Relaxed structures: Pm-3m SrTiO3(110) on P-4m2 Ga2AsP(100) [zincblende (110)]

3 cells of SrTiO3(110) on 3 of Ga2AsP(100), with [1-11] along [011]; the film is strained by +0.8% and +0.3% in the plane and −0.2% along its normal. The learned potential PET-MAD placed the film on the substrate, for up to three pairs of terminations. DFT then relaxed up to 6 Å on each side of the interface, with the rest of the substrate held and the rest of the film rigid, and the same atoms of each slab alone.

The interface (18 As, 36 Ga, 63 O, 18 P, 21 Sr and 21 Ti atoms), relaxed in r2SCAN+rVV10:
177
Lattice="3.9122 5.5611 0 -7.8245 5.5611 0 0 0 56" pbc="T T F"
As 0 0.17 6.907
As -3.912 5.731 6.907
As 0 5.731 6.907
Ga -5.869 4.547 7.643
Ga -1.956 4.547 7.643
Ga 1.956 4.547 7.643
Ga 0.007 1.435 9.029
Ga -3.906 6.996 9.029
Ga 0.007 6.996 9.029
P -1.951 2.784 9.176
P -5.863 8.345 9.176
P -1.951 8.345 9.176
As 0.004 0.038 11.069
Ga -1.952 4.15 11.126
Ga 1.96 4.15 11.126
As -3.908 5.599 11.069
As 0.004 5.599 11.069
Ga -1.952 9.711 11.126
Ga 0 1.439 13.054
P -1.956 2.781 13.054
P 1.956 2.781 13.054
Ga -3.912 7 13.054
Ga 0 7 13.054
P -1.956 8.342 13.054
As 0 0 15.01
Ga -1.956 4.122 15.01
Ga 1.956 4.122 15.01
As -3.912 5.561 15.01
As 0 5.561 15.01
Ga -1.956 9.683 15.01
Ga 0 1.439 16.966
P -1.956 2.781 16.966
P 1.956 2.781 16.966
Ga -3.912 7 16.966
Ga 0 7 16.966
P -1.956 8.342 16.966
As 0 0 18.922
Ga -1.956 4.122 18.922
Ga 1.956 4.122 18.922
As -3.912 5.561 18.922
As 0 5.561 18.922
Ga -1.956 9.683 18.922
Ga 0 1.439 20.878
P -1.956 2.781 20.878
P 1.956 2.781 20.878
Ga -3.912 7 20.878
Ga 0 7 20.878
P -1.956 8.342 20.878
As 0 0 22.834
Ga -1.956 4.122 22.834
Ga 1.956 4.122 22.834
As -3.912 5.561 22.834
As 0 5.561 22.834
Ga -1.956 9.683 22.834
Ga 0.026 1.445 24.815
P -1.963 2.752 24.763
P 1.968 2.821 24.801
Ga -3.938 7.017 24.759
Ga -0.014 6.991 24.783
P -1.977 8.339 24.804
Ga -1.97 4.04 26.735
Ga 2.018 4.224 26.73
As -3.93 5.476 26.664
As -0.041 5.51 26.689
Ga -2.03 9.688 26.764
As 0.029 0.128 26.871
Ga -4.055 7.214 28.242
Ga 0.035 1.829 28.703
P -2.102 2.896 28.747
Ga 0.04 6.893 28.651
P -1.981 8.215 28.693
P 2.075 3.057 28.783
O -0.213 5.649 30.014
O -2.134 8.968 30.124
O 0.198 1.327 30.494
O -5.191 5.782 31.329
Sr -4.068 10.27 31.526
Sr -2.678 6.678 31.635
Ti -6.122 7.458 31.606
Sr -1.399 2.942 31.682
O 1.13 3.833 31.714
Ti -4.73 3.867 31.655
Ti 0.507 5.652 31.675
O -0.109 7.697 31.665
O 2.018 6.26 32.619
O -4.525 8.044 32.616
O -3.274 4.466 32.663
O -0.777 5.321 32.914
O -2.049 9.123 32.923
O 0.724 1.479 33.06
O -1.485 2.924 34.234
Ti -0.847 1.033 34.326
Ti -2.148 4.782 34.33
O -2.775 6.654 34.253
Ti -3.493 8.479 34.302
O -4.18 10.303 34.259
Sr 1.095 3.804 34.379
Sr -5.403 5.689 34.398
Sr -0.214 7.559 34.382
O 1.674 6.147 35.542
O -4.835 7.972 35.543
O -3.512 4.287 35.556
O -2.203 8.945 35.647
O 0.384 1.491 35.697
O -0.89 5.219 35.66
Sr -1.51 2.913 37.052
Ti -4.77 3.84 37.052
O 1.098 3.84 37.052
O -5.422 5.693 37.052
Ti 0.446 5.693 37.052
Sr -2.814 6.62 37.052
Ti -6.074 7.547 37.052
O -0.206 7.547 37.052
Sr -4.118 10.328 37.052
O 0.446 1.523 38.428
O -3.466 4.303 38.428
O -0.858 5.23 38.428
O 1.75 6.157 38.428
O -4.77 8.011 38.428
O -2.162 8.938 38.428
Ti -0.858 1.059 39.805
O -1.51 2.913 39.805
Sr 1.098 3.84 39.805
Ti -2.162 4.767 39.805
Sr -5.422 5.693 39.805
O -2.814 6.62 39.805
Sr -0.206 7.547 39.805
Ti -3.466 8.474 39.805
O -4.118 10.328 39.805
O 0.446 1.523 41.182
O -3.466 4.303 41.182
O -0.858 5.23 41.182
O 1.75 6.157 41.182
O -4.77 8.011 41.182
O -2.162 8.938 41.182
Sr -1.51 2.913 42.559
Ti -4.77 3.84 42.559
O 1.098 3.84 42.559
O -5.422 5.693 42.559
Ti 0.446 5.693 42.559
Sr -2.814 6.62 42.559
Ti -6.074 7.547 42.559
O -0.206 7.547 42.559
Sr -4.118 10.328 42.559
O 0.446 1.523 43.936
O -3.466 4.303 43.936
O -0.858 5.23 43.936
O 1.75 6.157 43.936
O -4.77 8.011 43.936
O -2.162 8.938 43.936
Ti -0.915 1.04 45.323
O -1.497 2.917 45.311
Sr 1.07 3.829 45.277
Ti -2.22 4.747 45.323
Sr -5.45 5.683 45.277
O -2.801 6.624 45.311
Sr -0.234 7.536 45.277
Ti -3.524 8.454 45.323
O -4.105 10.332 45.311
O 0.621 1.585 46.534
O -0.683 5.293 46.534
O -1.987 9 46.534
O -3.279 4.372 46.819
O 1.937 6.225 46.819
O -4.583 8.079 46.819
Sr -1.572 2.891 48.044
Sr -2.876 6.598 48.044
Sr -4.18 10.306 48.044
Ti -5.019 3.747 48.079
Ti 0.197 5.601 48.079
Ti -6.323 7.454 48.079
O 1.246 3.893 48.184
O -5.274 5.746 48.184
O -0.058 7.6 48.184
O 0.182 1.433 49.117
O -1.122 5.14 49.117
O -2.426 8.847 49.117

The strained slab of Pm-3m SrTiO3(110) alone (63 O, 21 Sr and 21 Ti atoms), relaxed in r2SCAN+rVV10:
105
Lattice="3.9122 5.5611 0 -7.8245 5.5611 0 0 0 32" pbc="T T F"
O 0.237 1.466 6.708
O -1.067 5.174 6.708
O -2.371 8.881 6.708
Sr -1.524 2.925 7.742
O 1.278 3.919 7.656
O -5.243 5.773 7.656
Sr -2.828 6.632 7.742
O -0.026 7.627 7.656
Sr -4.132 10.34 7.742
Ti -4.967 3.783 7.751
Ti 0.249 5.636 7.751
Ti -6.271 7.49 7.751
O -3.223 4.407 8.947
O 1.993 6.261 8.947
O -4.527 8.114 8.947
O 0.675 1.618 9.302
O -0.63 5.326 9.302
O -1.934 9.033 9.302
Ti -0.892 1.065 10.469
O -1.461 2.945 10.479
Sr 1.097 3.853 10.529
Ti -2.196 4.772 10.469
Sr -5.424 5.707 10.529
O -2.765 6.652 10.479
Sr -0.207 7.561 10.529
Ti -3.5 8.48 10.469
O -4.069 10.36 10.479
O -3.488 4.309 11.793
O 1.728 6.163 11.793
O -4.792 8.017 11.793
O 0.428 1.531 11.925
O -0.876 5.239 11.925
O -2.18 8.946 11.925
Sr -1.512 2.926 13.236
Ti -4.772 3.853 13.236
O 1.096 3.853 13.236
O -5.424 5.707 13.236
Ti 0.444 5.707 13.236
Sr -2.816 6.634 13.236
Ti -6.077 7.561 13.236
O -0.208 7.561 13.236
Sr -4.12 10.341 13.236
O 0.444 1.536 14.612
O -3.468 4.317 14.612
O -0.86 5.244 14.612
O 1.748 6.17 14.612
O -4.772 8.024 14.612
O -2.164 8.951 14.612
Ti -0.86 1.073 15.989
O -1.512 2.926 15.989
Sr 1.096 3.853 15.989
Ti -2.164 4.78 15.989
Sr -5.424 5.707 15.989
O -2.816 6.634 15.989
Sr -0.208 7.561 15.989
Ti -3.468 8.488 15.989
O -4.12 10.341 15.989
O 0.444 1.536 17.366
O -3.468 4.317 17.366
O -0.86 5.244 17.366
O 1.748 6.17 17.366
O -4.772 8.024 17.366
O -2.164 8.951 17.366
Sr -1.512 2.926 18.743
Ti -4.772 3.853 18.743
O 1.096 3.853 18.743
O -5.424 5.707 18.743
Ti 0.444 5.707 18.743
Sr -2.816 6.634 18.743
Ti -6.077 7.561 18.743
O -0.208 7.561 18.743
Sr -4.12 10.341 18.743
O 0.444 1.536 20.12
O -3.468 4.317 20.12
O -0.86 5.244 20.12
O 1.748 6.17 20.12
O -4.772 8.024 20.12
O -2.164 8.951 20.12
Ti -0.918 1.053 21.507
O -1.499 2.93 21.495
Sr 1.068 3.842 21.461
Ti -2.222 4.76 21.507
Sr -5.452 5.696 21.461
O -2.803 6.638 21.495
Sr -0.236 7.55 21.461
Ti -3.526 8.468 21.507
O -4.107 10.345 21.495
O 0.619 1.599 22.717
O -0.685 5.306 22.717
O -1.989 9.014 22.717
O -3.281 4.385 23.003
O 1.935 6.239 23.003
O -4.585 8.093 23.003
Sr -1.575 2.904 24.228
Sr -2.878 6.612 24.228
Sr -4.183 10.319 24.228
Ti -5.021 3.76 24.262
Ti 0.195 5.614 24.262
Ti -6.325 7.468 24.262
O 1.244 3.906 24.368
O -5.276 5.76 24.368
O -0.06 7.614 24.368
O 0.18 1.446 25.301
O -1.124 5.153 25.301
O -2.428 8.861 25.301

The interface (18 As, 36 Ga, 63 O, 18 P, 21 Sr and 21 Ti atoms), relaxed in r2SCAN+rVV10:
177
Lattice="3.9122 5.5611 0 -7.8245 5.5611 0 0 0 56" pbc="T T F"
P -1.956 2.947 6.928
P 1.956 2.947 6.928
P -1.956 8.508 6.928
Ga -0.001 1.808 7.47
Ga -3.914 7.369 7.47
Ga -0.001 7.369 7.47
Ga -1.951 4.116 8.996
Ga 1.961 4.116 8.996
As -3.907 5.553 9.04
As 0.005 5.552 9.04
Ga -1.951 9.678 8.996
As -3.907 11.114 9.04
Ga 0.002 1.443 11.011
P -1.955 2.796 10.997
P 1.958 2.796 10.997
Ga -3.91 7.005 11.011
Ga 0.002 7.005 11.011
P -1.955 8.357 10.997
As 0 0 12.958
Ga -1.956 4.122 12.958
Ga 1.956 4.122 12.958
As -3.912 5.561 12.958
As 0 5.561 12.958
Ga -1.956 9.683 12.958
Ga 0 1.439 14.914
P -1.956 2.781 14.914
P 1.956 2.781 14.914
Ga -3.912 7 14.914
Ga 0 7 14.914
P -1.956 8.342 14.914
As 0 0 16.87
Ga -1.956 4.122 16.87
Ga 1.956 4.122 16.87
As -3.912 5.561 16.87
As 0 5.561 16.87
Ga -1.956 9.683 16.87
Ga 0 1.439 18.826
P -1.956 2.781 18.826
P 1.956 2.781 18.826
Ga -3.912 7 18.826
Ga 0 7 18.826
P -1.956 8.342 18.826
As 0 0 20.782
Ga -1.956 4.122 20.782
Ga 1.956 4.122 20.782
As -3.912 5.561 20.782
As 0 5.561 20.782
Ga -1.956 9.683 20.782
Ga 0 1.439 22.738
P -1.956 2.781 22.738
P 1.956 2.781 22.738
Ga -3.912 7 22.738
Ga 0 7 22.738
P -1.956 8.342 22.738
Ga -1.994 9.714 24.618
As -0.003 0.043 24.733
Ga -1.939 4.146 24.672
Ga 1.982 4.112 24.723
As -3.937 5.553 24.723
As 0.03 5.561 24.694
P -2.002 8.213 26.442
P -1.923 2.808 26.604
Ga 0.035 7.029 26.627
Ga 0.048 1.472 26.73
Ga -3.999 6.972 26.724
P 1.957 2.873 26.771
Ga -2.122 9.812 28.02
Ga -1.647 4.122 28.547
Ga 1.939 4.48 28.613
As -3.919 5.253 28.571
As -0.051 5.94 28.738
As -7.692 5.708 28.803
O -1.229 2.917 29.877
O -4.409 5.918 30.178
O 1.936 3.814 30.362
Sr -6.355 7.2 31.413
O -3.547 8.246 31.4
Ti -1.702 2.556 31.593
O -2.495 4.511 31.601
O 2.689 6.263 31.628
Sr -1.131 9.131 31.643
Ti -4.494 9.91 31.592
Sr 0.216 5.291 31.693
Ti -3.154 6.281 31.654
O -6.866 5.002 32.628
O -0.352 3.07 32.717
O -1.68 6.814 32.683
O 0.757 7.728 32.74
O -4.374 6.006 32.929
O 2.292 3.902 32.998
O 0.175 5.364 34.219
O -1.165 9.095 34.203
Sr -2.486 4.436 34.344
Ti -5.776 5.376 34.292
Sr 2.746 6.274 34.326
O -6.438 7.202 34.303
Ti -0.501 7.225 34.263
Ti 0.806 3.479 34.352
Sr -3.764 8.129 34.366
O -1.851 6.738 35.538
O -3.195 10.418 35.531
O -0.571 3.052 35.567
O -4.467 5.812 35.632
O 0.788 7.691 35.578
O 2.047 3.952 35.676
Ti -1.823 2.58 37.029
O -2.475 4.434 37.029
Sr 0.133 5.361 37.029
Ti -3.128 6.288 37.029
O 2.741 6.288 37.029
Sr -6.388 7.214 37.029
O -3.78 8.141 37.029
Sr -1.172 9.068 37.029
Ti -4.432 9.995 37.029
O -0.519 3.044 38.406
O 2.089 3.97 38.406
O -4.432 5.824 38.406
O -1.824 6.751 38.406
O 0.785 7.678 38.406
O -3.128 10.459 38.406
Ti 0.785 3.507 39.782
Sr -2.475 4.434 39.782
Ti -5.736 5.361 39.782
O 0.133 5.361 39.782
Sr 2.741 6.288 39.782
O -6.388 7.214 39.782
Ti -0.519 7.215 39.782
Sr -3.78 8.141 39.782
O -1.172 9.068 39.782
O -0.519 3.044 41.159
O 2.089 3.97 41.159
O -4.432 5.824 41.159
O -1.824 6.751 41.159
O 0.785 7.678 41.159
O -3.128 10.459 41.159
Ti -1.823 2.58 42.536
O -2.475 4.434 42.536
Sr 0.133 5.361 42.536
Ti -3.128 6.288 42.536
O 2.741 6.288 42.536
Sr -6.388 7.214 42.536
O -3.78 8.141 42.536
Sr -1.172 9.068 42.536
Ti -4.432 9.995 42.536
O -0.519 3.044 43.913
O 2.089 3.97 43.913
O -4.432 5.824 43.913
O -1.824 6.751 43.913
O 0.785 7.678 43.913
O -3.128 10.459 43.913
Ti 0.727 3.487 45.3
Sr -2.503 4.423 45.254
Ti -5.793 5.341 45.3
O 0.146 5.365 45.288
Sr 2.713 6.277 45.254
O -6.375 7.218 45.288
Ti -0.577 7.195 45.3
Sr -3.808 8.13 45.254
O -1.158 9.072 45.288
O -2.952 2.179 46.511
O 2.264 4.033 46.511
O -4.257 5.887 46.511
O -0.332 3.112 46.796
O -6.853 4.966 46.796
O -1.636 6.82 46.796
Sr 0.071 5.338 48.022
Sr -6.45 7.192 48.022
Sr -1.234 9.046 48.022
Ti -2.072 2.487 48.056
Ti -3.376 6.195 48.056
Ti -4.68 9.902 48.056
O -1.023 0.779 48.161
O -2.327 4.487 48.161
O -3.631 8.194 48.161
O 1.825 3.88 49.094
O -4.696 5.734 49.094
O 0.521 7.588 49.094
